Relaxed crystal structures

Nd5As2O10Cl (C2/m), relaxed in r2SCAN+rVV10:
{"group": "C2/m", "cell": {"a": 12.466, "b": 5.67, "c": 8.997, "beta": 116.64}, "sites": [["Nd", "2a", 0, 0, 0], ["Nd", "4i", 0.2519, 0, 0.8682], ["Nd", "4i", 0.501, 0, 0.2937], ["As", "4i", 0.2154, 0, 0.3933], ["O", "4i", 0.3576, 0, 0.3959], ["O", "8j", 0.1202, 0.2533, 0.9161], ["O", "8j", 0.1417, 0.2338, 0.2486], ["Cl", "2c", 0, 0, 0.5]]}

AlAsO4 (I-4), relaxed in r2SCAN+rVV10:
{"group": "I-4", "cell": {"a": 5.007, "c": 7.533}, "sites": [["Al", "2a", 0, 0, 0], ["As", "2c", 0, 0.5, 0.25], ["O", "8g", 0.1375, 0.2589, 0.1259]]}

PbAs2O6 (P-31m), relaxed in r2SCAN+rVV10:
{"group": "P-31m", "cell": {"a": 4.88, "c": 5.49}, "sites": [["Pb", "1a", 0, 0, 0], ["As", "2d", "1/3", "2/3", 0.5], ["O", "6k", 0.3841, 0, 0.3113]]}
